Relaxed structures from a DFT study of the etch step (*O)2SiF(OH) + HCl(g) → (*O)SiClF(OH) + *OH (HCl breaking the Si-O back bond) on amorphous SiO2 with 4.1 OH per nm²

They can include metastable forms and reference structures, such as a clean host or a free molecule. Learned potentials proposed many of the starting structures, and made any amorphous part.

A slab (ClFH12O59Si29), relaxed in r2SCAN+rVV10 with the first 34 atoms held:
102
Lattice="12.0481 0 0 -0.1842 12.0409 0 0 0 25" pbc="T T F"
H 6.495 8.504 6
H 1.397 2.37 6.221
H 5.891 4.253 6.189
H 11.44 11.547 6.235
O 0.269 11.591 6.618
O 0.771 2.226 6.933
O 8.161 3.645 7.092
H 10.633 4.226 7.212
Si 6.606 3.958 7.436
Si 6.571 8.685 7.449
Si 0.771 0.764 7.654
O 7.192 10.182 7.744
H 2.94 4.14 7.884
Si 9.444 3.98 8.027
O 5.941 2.668 8.148
O 7.549 7.546 8.092
O 5.076 8.57 8.086
O 2.237 0.405 8.21
O 6.488 5.182 8.481
O 9.145 0.083 8.704
O 11.695 0.874 8.784
O 9.067 5.368 8.81
O 3.884 10.753 8.875
O 9.703 2.679 8.951
Si 7.654 6.183 8.968
Si 7.948 10.878 9.001
Si 3.326 0.06 9.347
Si 10.2 1.178 9.301
Si 4.285 9.267 9.312
O 8.806 9.659 9.647
O 2.968 8.441 9.835
O 6.863 11.426 10.101
O 5.329 9.28 10.562
O 2.308 11.819 10.685
Si 3.009 4.293 9.33
O 3.007 5.889 9.457
O 4.474 1.164 9.661
Si 5.363 2.517 9.669
O 4.383 3.749 9.987
O 1.807 3.58 10.153
O 7.324 6.418 10.537
Si 2.847 7.018 10.57
O 6.522 2.632 10.819
O 10.333 1.082 10.902
Si 9.206 9.48 11.213
O 1.405 6.786 11.273
O 11.732 3.249 11.55
O 10.696 9.987 11.489
O 4.136 7.025 11.57
Si 1.3 3.301 11.671
O 9.001 7.968 11.72
Si 7.104 11.485 11.705
O 9.046 3.176 11.767
Si 10.452 2.346 11.918
Si 4.953 8.401 11.909
Si 7.613 2.443 12.007
Si 7.653 7.098 11.957
Si 2.012 0.276 12.145
O 7.936 0.865 12.066
O 8.192 10.373 12.1
O 1.958 1.909 12.221
O 0.333 11.781 12.365
O 6.404 8.004 12.484
O 1.687 4.569 12.633
Si 1.165 6.115 12.738
O 5.858 11.302 12.721
Si 11.443 10.557 12.805
O 3.963 9.249 12.854
O 7.939 6.072 13.173
O 11.693 6.155 13.312
O 2.757 11.606 13.272
O 10.697 1.805 13.408
O 0.246 9.303 13.353
O 7.173 2.783 13.54
O 1.957 7.153 13.716
O 10.378 11.196 13.87
Si 3.353 10.258 13.966
Si 1.158 8.425 14.377
Si 5.938 11.276 14.37
Si 10.344 0.658 14.489
H 8.037 10.517 14.602
Si 8.192 6.515 14.719
Si 7.431 1.816 14.838
O 6.236 0.742 14.918
O 8.78 0.913 14.853
Si 11.24 6.49 14.86
O 9.713 7.01 14.885
O 2.277 9.47 14.891
O 7.138 10.293 14.873
O 4.566 10.676 14.937
H 7.109 8.487 15.138
O 7.137 7.535 15.335
O 0.123 7.727 15.411
F 8.029 5.188 15.581
O 11.46 5.132 15.691
O 11.286 0.734 15.786
H 7.268 3.675 16.05
O 7.437 2.732 16.183
H 11.132 1.443 16.423
H 10.913 4.849 16.431
H 8.825 2.845 17.085
Cl 9.961 3.047 17.751

A slab (ClFH12O59Si29), relaxed in r2SCAN+rVV10 with the first 34 atoms held:
102
Lattice="12.0481 0 0 -0.1842 12.0409 0 0 0 25" pbc="T T F"
H 6.495 8.504 6
H 1.397 2.37 6.221
H 5.891 4.253 6.189
H 11.44 11.547 6.235
O 0.269 11.591 6.618
O 0.771 2.226 6.933
O 8.161 3.645 7.092
H 10.633 4.226 7.212
Si 6.606 3.958 7.436
Si 6.571 8.685 7.449
Si 0.771 0.764 7.654
O 7.192 10.182 7.744
H 2.94 4.14 7.884
Si 9.444 3.98 8.027
O 5.941 2.668 8.148
O 7.549 7.546 8.092
O 5.076 8.57 8.086
O 2.237 0.405 8.21
O 6.488 5.182 8.481
O 9.145 0.083 8.704
O 11.695 0.874 8.784
O 9.067 5.368 8.81
O 3.884 10.753 8.875
O 9.703 2.679 8.951
Si 7.654 6.183 8.968
Si 7.948 10.878 9.001
Si 3.326 0.06 9.347
Si 10.2 1.178 9.301
Si 4.285 9.267 9.312
O 8.806 9.659 9.647
O 2.968 8.441 9.835
O 6.863 11.426 10.101
O 5.329 9.28 10.562
O 2.308 11.819 10.685
Si 3.009 4.293 9.331
O 2.999 5.889 9.463
O 4.473 1.165 9.662
Si 5.364 2.518 9.67
O 4.383 3.751 9.986
O 1.807 3.582 10.156
O 7.32 6.419 10.535
Si 2.844 7.02 10.575
O 6.524 2.635 10.82
O 10.338 1.082 10.902
Si 9.206 9.477 11.212
O 1.404 6.788 11.286
O 10.699 9.981 11.487
O 11.733 3.252 11.556
O 4.134 7.027 11.574
Si 1.3 3.3 11.673
O 9.001 7.966 11.717
Si 7.107 11.487 11.705
O 9.051 3.175 11.772
Si 10.454 2.343 11.923
Si 4.954 8.403 11.909
Si 7.614 2.443 12.009
Si 7.651 7.096 11.956
Si 2.015 0.276 12.145
O 7.941 0.866 12.055
O 8.194 10.373 12.099
O 1.957 1.909 12.223
O 0.341 11.772 12.368
O 6.405 8.006 12.484
O 1.689 4.566 12.642
Si 1.168 6.113 12.75
O 5.865 11.307 12.727
Si 11.444 10.553 12.803
O 3.964 9.253 12.852
O 7.931 6.067 13.168
O 2.768 11.615 13.271
O 10.709 1.796 13.409
O 11.705 6.137 13.351
O 0.245 9.293 13.351
O 7.173 2.78 13.54
O 1.964 7.151 13.729
O 10.383 11.194 13.865
Si 3.364 10.267 13.964
Si 1.169 8.435 14.376
Si 5.947 11.281 14.377
Si 10.339 0.654 14.491
H 8.045 10.528 14.624
Si 8.197 6.515 14.712
O 8.77 0.9 14.832
Si 7.43 1.822 14.847
O 9.714 7.037 14.837
O 6.235 0.746 14.93
Si 11.236 6.525 14.885
O 2.283 9.482 14.888
O 7.144 10.295 14.879
O 4.574 10.676 14.938
H 7.116 8.482 15.144
O 7.139 7.528 15.334
O 0.145 7.742 15.43
F 8.055 5.189 15.574
O 11.267 0.749 15.795
O 11.278 5.237 15.854
H 7.454 3.685 16.065
O 7.437 2.725 16.191
H 0.028 4.991 16.322
H 10.956 1.274 16.548
H 8.728 2.495 17.334
Cl 9.771 2.374 18.131

A slab (ClFH12O59Si29), relaxed in r2SCAN+rVV10 with the first 34 atoms held:
102
Lattice="12.0481 0 0 -0.1842 12.0409 0 0 0 25" pbc="T T F"
H 6.495 8.504 6
H 1.397 2.37 6.221
H 5.891 4.253 6.189
H 11.44 11.547 6.235
O 0.269 11.591 6.618
O 0.771 2.226 6.933
O 8.161 3.645 7.092
H 10.633 4.226 7.212
Si 6.606 3.958 7.436
Si 6.571 8.685 7.449
Si 0.771 0.764 7.654
O 7.192 10.182 7.744
H 2.94 4.14 7.884
Si 9.444 3.98 8.027
O 5.941 2.668 8.148
O 7.549 7.546 8.092
O 5.076 8.57 8.086
O 2.237 0.405 8.21
O 6.488 5.182 8.481
O 9.145 0.083 8.704
O 11.695 0.874 8.784
O 9.067 5.368 8.81
O 3.884 10.753 8.875
O 9.703 2.679 8.951
Si 7.654 6.183 8.968
Si 7.948 10.878 9.001
Si 3.326 0.06 9.347
Si 10.2 1.178 9.301
Si 4.285 9.267 9.312
O 8.806 9.659 9.647
O 2.968 8.441 9.835
O 6.863 11.426 10.101
O 5.329 9.28 10.562
O 2.308 11.819 10.685
Si 3.017 4.285 9.325
O 3.019 5.882 9.45
O 4.472 1.163 9.659
Si 5.366 2.513 9.666
O 4.385 3.744 9.99
O 1.808 3.565 10.133
O 7.335 6.418 10.542
Si 2.859 7.015 10.556
O 6.537 2.629 10.793
O 10.352 1.095 10.903
O 1.406 6.784 11.245
Si 9.182 9.494 11.219
O 10.659 10.037 11.495
O 11.753 3.258 11.565
O 4.134 7.024 11.57
O 9.056 3.192 11.733
Si 1.321 3.287 11.657
O 9.019 7.973 11.705
Si 7.088 11.501 11.712
Si 10.456 2.364 11.915
Si 4.97 8.391 11.912
O 7.955 0.873 12.042
Si 7.625 2.451 11.983
Si 7.688 7.087 11.964
Si 1.996 0.269 12.138
O 8.138 10.352 12.103
O 1.975 1.903 12.219
O 0.307 11.809 12.358
O 6.408 7.955 12.506
O 1.754 4.56 12.601
Si 1.183 6.086 12.691
O 5.83 11.366 12.726
Si 11.396 10.607 12.813
O 3.992 9.231 12.882
O 8.045 6.061 13.163
O 11.713 6.036 13.277
O 2.717 11.57 13.259
O 10.67 1.853 13.421
O 0.19 9.335 13.357
O 7.162 2.826 13.489
O 1.908 7.146 13.704
O 10.346 11.256 13.876
Si 3.334 10.243 13.966
Si 1.092 8.427 14.346
Si 5.878 11.383 14.383
Si 10.28 0.711 14.5
Si 8.386 6.491 14.694
O 8.706 0.953 14.829
Si 7.383 1.923 14.844
O 6.166 0.855 14.913
Si 11.434 6.244 14.882
H 7.596 8.696 14.858
O 2.245 9.434 14.872
O 7.077 10.427 14.926
O 4.515 10.735 14.936
H 7.963 10.809 14.918
O 8.317 8.056 14.973
O 9.871 6.038 15.132
O 0.031 7.682 15.346
F 7.394 5.653 15.609
O 11.201 0.781 15.811
O 0.101 5.058 15.759
H 7.344 3.823 16.036
O 7.394 2.867 16.133
H 1 5.2 16.064
H 11.051 1.494 16.449
H 11.229 4.063 16.867
Cl 10.538 3.307 17.683

A slab (ClFH12O59Si29), relaxed in r2SCAN+rVV10 with the first 34 atoms held:
102
Lattice="12.0481 0 0 -0.1842 12.0409 0 0 0 25" pbc="T T F"
H 6.495 8.504 6
H 1.397 2.37 6.221
H 5.891 4.253 6.189
H 11.44 11.547 6.235
O 0.269 11.591 6.618
O 0.771 2.226 6.933
O 8.161 3.645 7.092
H 10.633 4.226 7.212
Si 6.606 3.958 7.436
Si 6.571 8.685 7.449
Si 0.771 0.764 7.654
O 7.192 10.182 7.744
H 2.94 4.14 7.884
Si 9.444 3.98 8.027
O 5.941 2.668 8.148
O 7.549 7.546 8.092
O 5.076 8.57 8.086
O 2.237 0.405 8.21
O 6.488 5.182 8.481
O 9.145 0.083 8.704
O 11.695 0.874 8.784
O 9.067 5.368 8.81
O 3.884 10.753 8.875
O 9.703 2.679 8.951
Si 7.654 6.183 8.968
Si 7.948 10.878 9.001
Si 3.326 0.06 9.347
Si 10.2 1.178 9.301
Si 4.285 9.267 9.312
O 8.806 9.659 9.647
O 2.968 8.441 9.835
O 6.863 11.426 10.101
O 5.329 9.28 10.562
O 2.308 11.819 10.685
Si 3.01 4.296 9.33
O 3.02 5.892 9.466
O 4.471 1.162 9.658
Si 5.361 2.514 9.664
O 4.376 3.742 9.989
O 1.794 3.603 10.151
O 7.305 6.46 10.517
Si 2.854 7.023 10.574
O 6.531 2.628 10.792
O 10.338 1.091 10.903
Si 9.192 9.485 11.218
O 1.407 6.793 11.275
O 10.676 10.013 11.492
O 11.726 3.267 11.562
O 4.129 7.039 11.589
Si 1.295 3.312 11.667
O 9.009 7.968 11.735
Si 7.1 11.491 11.714
O 9.039 3.176 11.765
Si 10.446 2.352 11.924
Si 7.664 7.093 11.948
Si 4.97 8.405 11.924
Si 7.6 2.445 11.997
Si 1.998 0.29 12.132
O 7.939 0.871 12.065
O 8.166 10.36 12.089
O 1.963 1.925 12.211
O 0.31 11.824 12.336
O 6.405 7.95 12.523
O 1.687 4.577 12.641
Si 1.165 6.121 12.733
O 5.855 11.322 12.735
Si 11.411 10.616 12.798
O 3.993 9.258 12.883
O 7.998 5.933 13.02
O 11.685 6.131 13.314
O 0.234 9.365 13.342
O 2.727 11.608 13.259
O 10.709 1.821 13.415
O 7.094 2.826 13.491
O 1.91 7.178 13.731
O 10.366 11.255 13.871
Si 3.354 10.285 13.966
Si 1.131 8.482 14.359
Si 5.922 11.341 14.385
Si 10.253 0.699 14.491
F 9.308 4.276 14.497
Si 8.571 5.68 14.487
O 7.162 10.4 14.81
O 6.184 0.813 14.922
O 8.722 1.055 14.853
Si 7.348 1.931 14.853
Si 11.325 6.475 14.882
O 9.71 6.764 14.917
O 2.272 9.489 14.889
O 4.527 10.757 14.951
O 0.057 7.811 15.391
H 11.478 4.38 15.627
O 7.398 5.613 15.599
H 7.294 10.158 15.73
O 11.162 0.802 15.829
O 11.745 5.27 15.87
H 7.161 3.813 16.071
O 7.287 2.858 16.16
H 7.322 6.329 16.242
H 9.059 8.081 16.244
H 10.784 1.252 16.586
Cl 8.265 8.424 17.211

A slab (ClFH12O59Si29), relaxed in r2SCAN+rVV10 with the first 34 atoms held:
102
Lattice="12.0481 0 0 -0.1842 12.0409 0 0 0 25" pbc="T T F"
H 6.495 8.504 6
H 1.397 2.37 6.221
H 5.891 4.253 6.189
H 11.44 11.547 6.235
O 0.269 11.591 6.618
O 0.771 2.226 6.933
O 8.161 3.645 7.092
H 10.633 4.226 7.212
Si 6.606 3.958 7.436
Si 6.571 8.685 7.449
Si 0.771 0.764 7.654
O 7.192 10.182 7.744
H 2.94 4.14 7.884
Si 9.444 3.98 8.027
O 5.941 2.668 8.148
O 7.549 7.546 8.092
O 5.076 8.57 8.086
O 2.237 0.405 8.21
O 6.488 5.182 8.481
O 9.145 0.083 8.704
O 11.695 0.874 8.784
O 9.067 5.368 8.81
O 3.884 10.753 8.875
O 9.703 2.679 8.951
Si 7.654 6.183 8.968
Si 7.948 10.878 9.001
Si 3.326 0.06 9.347
Si 10.2 1.178 9.301
Si 4.285 9.267 9.312
O 8.806 9.659 9.647
O 2.968 8.441 9.835
O 6.863 11.426 10.101
O 5.329 9.28 10.562
O 2.308 11.819 10.685
Si 3.011 4.3 9.333
O 3.003 5.894 9.482
O 4.471 1.165 9.659
Si 5.36 2.517 9.664
O 4.383 3.75 9.986
O 1.804 3.591 10.152
O 7.28 6.486 10.493
Si 2.835 7.03 10.588
O 6.536 2.631 10.793
O 10.349 1.114 10.902
Si 9.174 9.469 11.226
O 1.385 6.799 11.289
O 11.724 3.305 11.544
O 10.661 9.981 11.52
O 4.112 7.05 11.601
Si 1.295 3.322 11.669
O 8.982 7.953 11.746
Si 7.099 11.511 11.71
O 9.048 3.223 11.774
Si 10.46 2.379 11.913
Si 7.639 7.066 11.945
Si 4.971 8.404 11.931
O 7.992 0.88 12.019
Si 7.614 2.442 11.989
Si 1.992 0.284 12.135
O 8.143 10.353 12.102
O 1.929 1.919 12.211
O 0.311 11.788 12.344
O 6.395 7.921 12.542
O 1.689 4.586 12.638
H 8.536 5.149 12.686
O 5.859 11.418 12.739
Si 1.162 6.13 12.76
Si 11.414 10.583 12.819
O 4.025 9.289 12.885
O 7.906 5.829 12.965
O 2.737 11.624 13.258
O 10.716 1.85 13.403
O 11.7 6.136 13.397
O 0.223 9.34 13.393
O 7.156 2.824 13.491
O 1.948 7.191 13.719
O 10.348 11.245 13.867
Si 3.386 10.313 13.972
Si 1.174 8.477 14.389
Si 5.949 11.393 14.404
Si 10.306 0.708 14.478
H 7.422 5.647 14.612
H 8.005 10.482 14.564
O 8.759 1.007 14.819
Si 7.421 1.944 14.866
O 2.307 9.507 14.885
O 7.112 10.403 14.907
O 4.554 10.805 14.948
O 6.224 0.865 14.953
Si 11.383 6.451 14.98
O 9.81 6.762 15.168
O 0.169 7.78 15.459
O 7.444 5.634 15.594
O 11.262 0.767 15.775
O 11.836 5.127 15.794
H 7.36 3.881 16.006
O 7.487 2.924 16.124
Si 8.599 6.575 16.216
H 11.251 1.552 16.324
F 8.046 7.996 16.579
H 11.724 5.13 16.748
Cl 9.252 5.723 17.941

A slab (ClFH12O59Si29), relaxed in r2SCAN+rVV10 with the first 34 atoms held:
102
Lattice="12.0481 0 0 -0.1842 12.0409 0 0 0 25" pbc="T T F"
H 6.495 8.504 6
H 1.397 2.37 6.221
H 5.891 4.253 6.189
H 11.44 11.547 6.235
O 0.269 11.591 6.618
O 0.771 2.226 6.933
O 8.161 3.645 7.092
H 10.633 4.226 7.212
Si 6.606 3.958 7.436
Si 6.571 8.685 7.449
Si 0.771 0.764 7.654
O 7.192 10.182 7.744
H 2.94 4.14 7.884
Si 9.444 3.98 8.027
O 5.941 2.668 8.148
O 7.549 7.546 8.092
O 5.076 8.57 8.086
O 2.237 0.405 8.21
O 6.488 5.182 8.481
O 9.145 0.083 8.704
O 11.695 0.874 8.784
O 9.067 5.368 8.81
O 3.884 10.753 8.875
O 9.703 2.679 8.951
Si 7.654 6.183 8.968
Si 7.948 10.878 9.001
Si 3.326 0.06 9.347
Si 10.2 1.178 9.301
Si 4.285 9.267 9.312
O 8.806 9.659 9.647
O 2.968 8.441 9.835
O 6.863 11.426 10.101
O 5.329 9.28 10.562
O 2.308 11.819 10.685
Si 3.011 4.3 9.333
O 3.004 5.894 9.481
O 4.471 1.165 9.659
Si 5.36 2.517 9.664
O 4.382 3.749 9.987
O 1.803 3.591 10.152
O 7.282 6.485 10.494
Si 2.835 7.029 10.587
O 6.536 2.632 10.792
O 10.348 1.114 10.902
Si 9.174 9.47 11.226
O 1.386 6.798 11.288
O 11.724 3.303 11.546
O 10.66 9.983 11.521
O 4.112 7.049 11.599
Si 1.296 3.322 11.67
O 8.982 7.954 11.747
Si 7.098 11.511 11.71
O 9.047 3.223 11.775
Si 10.46 2.378 11.914
Si 7.639 7.067 11.947
Si 4.97 8.404 11.93
O 7.99 0.88 12.019
Si 7.613 2.443 11.989
Si 1.992 0.284 12.135
O 8.143 10.354 12.102
O 1.93 1.919 12.211
O 0.312 11.787 12.346
O 6.395 7.921 12.542
O 1.691 4.585 12.638
H 8.543 5.156 12.693
O 5.858 11.414 12.738
Si 1.163 6.128 12.758
Si 11.413 10.584 12.82
O 4.024 9.288 12.884
O 7.906 5.832 12.968
O 2.738 11.624 13.257
O 10.714 1.849 13.404
O 11.701 6.134 13.393
O 0.219 9.339 13.395
O 7.153 2.825 13.49
O 1.947 7.191 13.718
O 10.349 11.246 13.87
Si 3.385 10.312 13.97
Si 1.173 8.477 14.388
Si 5.947 11.391 14.403
Si 10.301 0.709 14.48
H 7.429 5.642 14.617
H 8.003 10.481 14.567
O 8.752 1.007 14.816
O 6.217 0.864 14.95
Si 7.414 1.942 14.865
O 2.305 9.508 14.883
O 7.11 10.403 14.91
O 4.553 10.801 14.948
Si 11.405 6.436 14.983
O 9.829 6.711 15.181
O 0.172 7.777 15.462
O 7.449 5.62 15.599
O 11.249 0.773 15.783
O 11.9 5.118 15.782
H 7.359 3.877 16.008
O 7.473 2.918 16.126
Si 8.615 6.544 16.229
H 11.205 1.548 16.346
F 8.08 7.975 16.582
H -0.064 5.165 16.736
Cl 9.245 5.687 17.956

A slab (ClFH12O59Si29), relaxed in r2SCAN+rVV10 with the first 34 atoms held:
102
Lattice="12.0481 0 0 -0.1842 12.0409 0 0 0 25" pbc="T T F"
H 6.495 8.504 6
H 1.397 2.37 6.221
H 5.891 4.253 6.189
H 11.44 11.547 6.235
O 0.269 11.591 6.618
O 0.771 2.226 6.933
O 8.161 3.645 7.092
H 10.633 4.226 7.212
Si 6.606 3.958 7.436
Si 6.571 8.685 7.449
Si 0.771 0.764 7.654
O 7.192 10.182 7.744
H 2.94 4.14 7.884
Si 9.444 3.98 8.027
O 5.941 2.668 8.148
O 7.549 7.546 8.092
O 5.076 8.57 8.086
O 2.237 0.405 8.21
O 6.488 5.182 8.481
O 9.145 0.083 8.704
O 11.695 0.874 8.784
O 9.067 5.368 8.81
O 3.884 10.753 8.875
O 9.703 2.679 8.951
Si 7.654 6.183 8.968
Si 7.948 10.878 9.001
Si 3.326 0.06 9.347
Si 10.2 1.178 9.301
Si 4.285 9.267 9.312
O 8.806 9.659 9.647
O 2.968 8.441 9.835
O 6.863 11.426 10.101
O 5.329 9.28 10.562
O 2.308 11.819 10.685
Si 3.02 4.299 9.328
O 3.001 5.892 9.473
O 4.465 1.168 9.66
Si 5.357 2.517 9.657
O 4.392 3.757 9.987
O 1.824 3.571 10.145
O 7.268 6.463 10.502
Si 2.834 7.027 10.579
O 6.532 2.618 10.782
O 10.361 1.094 10.903
Si 9.166 9.456 11.229
O 1.379 6.793 11.271
O 11.748 3.29 11.526
O 4.107 7.041 11.595
O 10.638 10.002 11.554
O 9.06 3.198 11.668
Si 1.314 3.31 11.661
O 9.003 7.929 11.684
Si 7.096 11.5 11.711
Si 10.464 2.39 11.878
Si 7.644 2.452 11.939
Si 4.986 8.386 11.921
Si 7.679 7.038 11.959
Si 1.987 0.273 12.134
O 7.964 0.877 12.059
O 8.119 10.332 12.102
O 1.942 1.91 12.222
O 0.308 11.785 12.36
O 6.407 7.909 12.52
O 1.717 4.579 12.624
Si 1.16 6.117 12.736
O 5.841 11.408 12.737
O 4.05 9.266 12.9
Si 11.391 10.597 12.851
O 8.097 5.874 12.987
H 7.49 5.171 13.233
O 2.733 11.598 13.251
O 10.671 1.908 13.395
O 7.211 2.915 13.443
O 11.721 6.088 13.405
O 0.187 9.352 13.445
O 1.942 7.185 13.7
O 10.36 11.305 13.906
Si 3.378 10.286 13.963
Si 1.152 8.455 14.392
Si 5.89 11.492 14.385
Si 10.304 0.772 14.478
O 8.587 8.423 14.539
H 7.966 9.177 14.624
O 8.733 1.029 14.84
Si 7.424 2.022 14.812
O 6.18 0.984 14.877
O 2.307 9.476 14.882
O 4.541 10.827 14.939
Si 11.493 6.3 15.027
O 7.147 10.636 14.981
H 7.907 11.199 15.181
O 9.926 6.335 15.371
O 0.177 7.711 15.463
Si 8.727 7.345 15.707
O 11.235 0.893 15.789
O 0.046 5.042 15.855
H 7.369 3.943 16.007
H 0.989 5.014 16.024
Cl 7.005 6.269 16.021
O 7.498 2.991 16.084
H 11.227 1.717 16.282
F 9.005 8.035 17.098

A slab (ClFH12O59Si29), relaxed in r2SCAN+rVV10 with the first 34 atoms held:
102
Lattice="12.0481 0 0 -0.1842 12.0409 0 0 0 25" pbc="T T F"
H 6.495 8.504 6
H 1.397 2.37 6.221
H 5.891 4.253 6.189
H 11.44 11.547 6.236
O 0.269 11.59 6.618
O 0.771 2.226 6.933
O 8.161 3.645 7.092
H 10.634 4.226 7.212
Si 6.606 3.958 7.436
Si 6.571 8.685 7.449
Si 0.771 0.764 7.654
O 7.192 10.182 7.744
H 2.94 4.14 7.884
Si 9.444 3.98 8.027
O 5.941 2.668 8.148
O 7.549 7.546 8.092
O 5.076 8.57 8.086
O 2.237 0.405 8.21
O 6.488 5.182 8.481
O 9.145 0.083 8.704
O 11.695 0.874 8.784
O 9.067 5.368 8.81
O 3.884 10.753 8.875
O 9.703 2.679 8.951
Si 7.654 6.183 8.968
Si 7.948 10.878 9
Si 3.326 0.06 9.346
Si 10.2 1.178 9.301
Si 4.285 9.267 9.312
O 8.806 9.659 9.647
O 2.968 8.441 9.835
O 6.863 11.426 10.101
O 5.329 9.28 10.562
O 2.308 11.819 10.685
Si 3.018 4.299 9.328
O 2.998 5.892 9.477
O 4.466 1.168 9.66
Si 5.356 2.518 9.657
O 4.391 3.758 9.987
O 1.822 3.566 10.139
O 7.271 6.463 10.503
Si 2.832 7.028 10.583
O 6.531 2.619 10.783
O 10.363 1.097 10.902
Si 9.167 9.458 11.229
O 1.38 6.793 11.281
O 11.751 3.294 11.527
O 10.639 10.005 11.55
O 4.107 7.043 11.598
O 9.061 3.201 11.663
Si 1.319 3.311 11.659
O 9.004 7.931 11.686
Si 7.098 11.503 11.711
Si 10.466 2.395 11.874
Si 7.646 2.454 11.937
Si 4.986 8.387 11.922
Si 7.68 7.04 11.959
Si 1.988 0.276 12.133
O 7.967 0.879 12.056
O 8.12 10.333 12.102
O 1.945 1.911 12.22
O 0.307 11.792 12.358
O 6.408 7.911 12.521
O 1.729 4.578 12.616
Si 1.17 6.111 12.747
O 5.843 11.413 12.738
Si 11.392 10.601 12.845
O 4.053 9.269 12.904
O 8.098 5.879 12.991
H 7.487 5.181 13.241
O 2.733 11.6 13.25
O 10.668 1.914 13.393
O 7.218 2.915 13.443
O 11.724 6.07 13.409
O 0.192 9.36 13.439
O 1.937 7.196 13.703
O 10.356 11.304 13.9
Si 3.379 10.291 13.964
Si 1.153 8.465 14.392
Si 5.892 11.498 14.385
Si 10.309 0.772 14.471
O 8.597 8.439 14.54
H 7.971 9.19 14.618
O 8.739 1.026 14.844
Si 7.433 2.023 14.811
O 6.186 0.989 14.881
O 2.308 9.484 14.885
O 4.541 10.835 14.94
Si 11.504 6.314 15.018
O 7.148 10.641 14.981
H 7.909 11.205 15.178
O 9.938 6.356 15.386
O 0.163 7.735 15.462
Si 8.735 7.366 15.71
O 11.251 0.893 15.775
O 0.164 5.06 15.767
H 7.353 3.943 16.002
Cl 7.014 6.291 16.03
O 7.522 2.997 16.08
H 11.32 1.748 16.205
H 0.47 5.194 16.666
F 9.015 8.058 17.102
